Relaxed surfaces of MgNi2O4 (Imma)

Miller indices refer to the conventional cell with roughly a = 5.7 Å, b = 8.2 Å, c = 5.9 Å. A slab's termination, or an adsorbate's site, needn't be the most stable one. Unless it was free, the lattice is the bulk crystal's, which may come from another functional.

A (001) slab (6 Mg, 12 Ni and 24 O atoms), relaxed in r2SCAN+U:
42
Lattice="5.7146 0 0 0 8.226 0 0 0 23.1958" pbc="T T F"
Ni 0.216 2.056 7.436
O 4.732 0.645 7.593
O 1.412 3.46 7.605
O 1.444 0.765 7.68
O 4.699 3.359 7.661
Mg 3.061 4.123 8.541
Mg 3.09 8.217 8.542
Ni 0.208 4.131 8.785
O 0.353 6.169 8.781
Ni 0.215 8.212 8.786
O 3.055 6.171 8.857
O 1.619 4.31 10.105
O 4.509 4.299 10.1
Ni 1.64 6.171 10.12
Ni 4.482 6.173 10.119
O 1.622 8.029 10.11
O 4.515 8.05 10.092
O 0.213 6.171 11.348
O 2.934 6.172 11.458
Mg 0.195 0 11.608
Ni 3.05 0.001 11.61
Mg 0.194 4.116 11.607
Ni 3.051 4.115 11.609
O 3.174 2.057 11.755
O 0.183 2.058 11.868
O 1.589 0.175 13.124
O 4.485 0.2 13.106
Ni 1.623 2.057 13.096
Ni 4.468 2.059 13.095
O 1.597 3.935 13.116
O 4.488 3.92 13.11
Ni 0.177 0.014 14.431
O 0.038 2.061 14.436
O 3.05 2.058 14.356
Ni 0.182 4.103 14.429
Mg 3.016 0.011 14.675
Mg 3.045 4.106 14.675
O 4.661 7.462 15.534
O 4.692 4.766 15.612
O 1.406 4.872 15.555
O 1.371 7.586 15.629
Ni 0.173 6.172 15.782

A (001) slab with H added as an adsorbate (1 H, 6 Mg, 12 Ni and 24 O atoms, net moment 3 μB), relaxed in r2SCAN+U with the first 11 atoms held:
43
Lattice="5.7146 0 0 0 8.226 0 0 0 23.1958" pbc="T T F"
Ni 0.183 2.056 6.174
O 4.704 0.645 6.334
O 1.383 3.465 6.336
O 1.415 0.764 6.406
O 4.669 3.35 6.415
Mg 3.063 -0.001 7.285
Mg 3.03 4.117 7.285
Ni 0.19 4.123 7.53
O 0.055 6.167 7.521
Ni 0.199 8.213 7.52
O 3.056 6.171 7.603
O 1.607 4.278 8.849
O 4.505 8.032 8.834
O 1.615 8.068 8.832
O 4.5 4.319 8.858
Ni 1.636 6.174 8.86
Ni 4.48 6.173 8.857
O 0.194 6.181 10.079
O 3.183 6.174 10.197
Mg 0.211 0.016 10.33
Ni 3.062 0.008 10.34
Mg 0.204 4.136 10.373
Ni 3.076 4.126 10.359
O 3.184 2.083 10.493
O 0.19 2.078 10.614
O 1.611 0.16 11.811
O 4.504 0.203 11.812
Ni 1.63 2.047 11.827
Ni 4.48 2.054 11.838
O 4.507 3.937 11.902
O 1.597 3.962 11.89
O 3.053 2.019 13.076
Ni 0.187 8.168 13.142
O 0.05 2.009 13.184
Ni 0.243 4.019 13.233
Mg 3.029 4.017 13.407
Mg 3.063 8.213 13.381
O 4.653 7.443 14.247
O 1.454 7.538 14.277
O 1.456 4.586 14.448
O 4.633 4.463 14.561
Ni 0.288 6.129 14.696
H 4.841 3.874 15.297

A (001) slab with H added as an adsorbate (1 H, 6 Mg, 12 Ni and 24 O atoms, net moment 1 μB), relaxed in r2SCAN+U with the first 11 atoms held:
43
Lattice="5.7146 0 0 0 8.226 0 0 0 23.1958" pbc="T T F"
Ni 0.183 2.056 6.174
O 4.704 0.645 6.334
O 1.383 3.465 6.336
O 1.415 0.764 6.406
O 4.669 3.35 6.415
Mg 3.063 -0.001 7.285
Mg 3.03 4.117 7.285
Ni 0.19 4.123 7.53
O 0.055 6.167 7.521
Ni 0.199 8.213 7.52
O 3.056 6.171 7.603
O 1.61 4.275 8.835
O 4.498 4.314 8.849
O 4.512 8.029 8.843
O 1.608 8.065 8.841
Ni 1.636 6.174 8.859
Ni 4.48 6.173 8.858
O 0.195 6.165 10.081
O 3.183 6.174 10.199
Mg 0.213 4.112 10.331
Ni 3.062 4.126 10.333
Ni 3.059 0.012 10.358
Mg 0.218 8.206 10.382
O 3.173 2.08 10.505
O 0.205 2.054 10.629
O 4.469 0.213 11.828
Ni 1.64 2.058 11.846
Ni 4.478 2.076 11.838
O 4.506 3.935 11.837
O 1.609 3.974 11.845
O 1.647 0.125 11.873
O 3.05 2.077 13.102
Ni 0.196 4.169 13.128
Ni 0.164 0.143 13.249
O 0.067 2.129 13.186
Mg 3.045 4.15 13.362
Mg 3.073 8.222 13.363
O 4.684 4.831 14.299
O 1.399 4.945 14.261
O 4.621 7.474 14.411
Ni 0.135 6.21 14.554
O 1.494 7.635 14.62
H 1.394 8.088 15.464

A (001) slab with H added as an adsorbate (1 H, 6 Mg, 12 Ni and 24 O atoms, net moment 3 μB), relaxed in r2SCAN+U with the first 11 atoms held:
43
Lattice="5.7146 0 0 0 8.226 0 0 0 23.1958" pbc="T T F"
Ni 0.183 2.056 6.174
O 4.704 0.645 6.334
O 1.383 3.465 6.336
O 1.415 0.764 6.406
O 4.669 3.35 6.415
Mg 3.063 -0.001 7.285
Mg 3.03 4.117 7.285
Ni 0.19 4.123 7.53
O 0.055 6.167 7.521
Ni 0.199 8.213 7.52
O 3.056 6.171 7.603
O 1.608 4.278 8.847
O 4.507 8.032 8.835
O 1.615 8.067 8.834
O 4.499 4.317 8.856
Ni 1.637 6.174 8.86
Ni 4.48 6.173 8.857
O 0.195 6.178 10.079
O 3.182 6.172 10.198
Mg 0.214 0.009 10.336
Ni 3.065 0.007 10.347
Mg 0.203 4.131 10.362
Ni 3.073 4.126 10.351
O 3.184 2.084 10.494
O 0.195 2.072 10.613
O 1.614 0.154 11.822
O 4.507 0.209 11.817
Ni 1.631 2.045 11.827
Ni 4.483 2.057 11.837
O 4.51 3.939 11.897
O 1.588 3.96 11.879
O 3.054 2.026 13.073
O 0.059 2.029 13.181
Ni 0.239 4.057 13.209
Ni 0.193 8.191 13.158
Mg 3.037 4.027 13.396
Mg 3.051 8.213 13.394
O 4.655 7.367 14.199
O 1.463 4.722 14.345
O 1.44 7.701 14.377
O 4.656 4.406 14.555
Ni 0.298 6.18 14.737
H 4.87 3.782 15.259

A (001) slab with H added as an adsorbate (1 H, 6 Mg, 12 Ni and 24 O atoms, net moment 3 μB), relaxed in r2SCAN+U with the first 11 atoms held:
43
Lattice="5.7146 0 0 0 8.226 0 0 0 23.1958" pbc="T T F"
Ni 0.183 2.056 6.174
O 4.704 0.645 6.334
O 1.383 3.465 6.336
O 1.415 0.764 6.406
O 4.669 3.35 6.415
Mg 3.063 -0.001 7.285
Mg 3.03 4.117 7.285
Ni 0.19 4.123 7.53
O 0.055 6.167 7.521
Ni 0.199 8.213 7.52
O 3.056 6.171 7.603
O 1.606 4.277 8.84
O 4.508 8.033 8.839
O 1.615 8.07 8.838
O 4.502 4.316 8.855
Ni 1.637 6.173 8.859
Ni 4.48 6.172 8.859
O 0.196 6.178 10.08
O 3.183 6.176 10.198
Mg 0.215 0.007 10.339
Ni 3.065 -0.001 10.339
Mg 0.218 4.129 10.366
Ni 3.063 4.111 10.35
O 3.169 2.053 10.512
O 0.202 2.065 10.631
O 4.498 0.18 11.836
Ni 4.482 2.042 11.845
O 4.492 3.906 11.84
O 1.611 0.151 11.851
Ni 1.632 2.068 11.855
O 1.628 3.996 11.876
O 3.05 2.049 13.109
O 0.063 1.972 13.179
Ni 0.151 4.15 13.17
Ni 0.216 8.206 13.153
Mg 3.058 4.102 13.356
Mg 3.06 8.212 13.372
O 4.607 4.939 14.312
O 1.429 7.399 14.266
O 4.707 7.623 14.372
O 1.438 4.664 14.565
Ni 0.117 6.195 14.585
H 1.248 4.109 15.331

A (001) slab with H added as an adsorbate (1 H, 6 Mg, 12 Ni and 24 O atoms, net moment 1 μB), relaxed in r2SCAN+U with the first 11 atoms held:
43
Lattice="5.7146 0 0 0 8.226 0 0 0 23.1958" pbc="T T F"
Ni 0.183 2.056 6.174
O 4.704 0.645 6.334
O 1.383 3.465 6.336
O 1.415 0.764 6.406
O 4.669 3.35 6.415
Mg 3.063 -0.001 7.285
Mg 3.03 4.117 7.285
Ni 0.19 4.123 7.53
O 0.055 6.167 7.521
Ni 0.199 8.213 7.52
O 3.056 6.171 7.603
O 1.601 4.278 8.842
O 4.506 8.034 8.835
O 1.615 8.07 8.836
O 4.504 4.319 8.857
Ni 1.635 6.171 8.862
Ni 4.48 6.172 8.858
O 0.191 6.184 10.085
O 3.183 6.179 10.199
Mg 0.21 0.018 10.322
Ni 3.066 8.221 10.331
Mg 0.206 4.14 10.388
Ni 3.07 4.104 10.358
O 3.187 2.043 10.505
O 0.184 2.071 10.627
O 1.605 0.156 11.837
O 4.502 0.188 11.834
Ni 1.637 2.054 11.834
O 1.651 3.955 11.834
Ni 4.473 2.05 11.851
O 4.475 3.924 11.882
O 3.051 2.038 13.111
Ni 0.195 8.169 13.122
O 0.05 1.981 13.201
Ni 0.238 3.949 13.264
Mg 3.027 4.115 13.373
Mg 3.05 8.199 13.367
O 4.696 7.382 14.235
O 1.411 7.509 14.303
O 1.478 4.862 14.432
O 4.601 4.712 14.617
Ni 0.244 6.126 14.556
H 4.692 4.271 15.468

A (001) slab (6 Mg, 12 Ni and 24 O atoms, net moment 2 μB), relaxed in r2SCAN+U with the first 11 atoms held:
42
Lattice="5.7146 0 0 0 8.226 0 0 0 23.1958" pbc="T T F"
Ni 0.183 2.056 6.174
O 4.704 0.645 6.334
O 1.383 3.465 6.336
O 1.415 0.764 6.406
O 4.669 3.35 6.415
Mg 3.063 -0.001 7.285
Mg 3.03 4.117 7.285
Ni 0.19 4.123 7.53
O 0.055 6.167 7.521
Ni 0.199 8.213 7.52
O 3.056 6.171 7.603
O 1.607 4.274 8.839
O 4.507 8.031 8.839
O 1.613 8.068 8.84
O 4.499 4.317 8.852
Ni 1.636 6.173 8.861
Ni 4.479 6.172 8.858
O 0.192 6.174 10.083
O 3.182 6.175 10.198
Mg 0.21 0.005 10.345
Ni 3.064 0.003 10.347
Ni 3.064 4.116 10.348
Mg 0.21 4.118 10.35
O 3.185 2.06 10.497
O 0.193 2.061 10.612
O 4.5 0.204 11.846
Ni 1.637 2.059 11.833
Ni 4.481 2.059 11.838
O 1.605 0.159 11.855
O 4.505 3.917 11.856
O 1.613 3.956 11.852
O 3.057 2.058 13.093
Ni 0.189 0.01 13.167
O 0.061 2.055 13.174
Ni 0.199 4.1 13.172
Mg 3.028 0.004 13.409
Mg 3.061 4.112 13.412
O 1.422 4.872 14.298
O 4.675 7.456 14.27
O 4.71 4.76 14.357
O 1.386 7.584 14.365
Ni 0.189 6.17 14.523
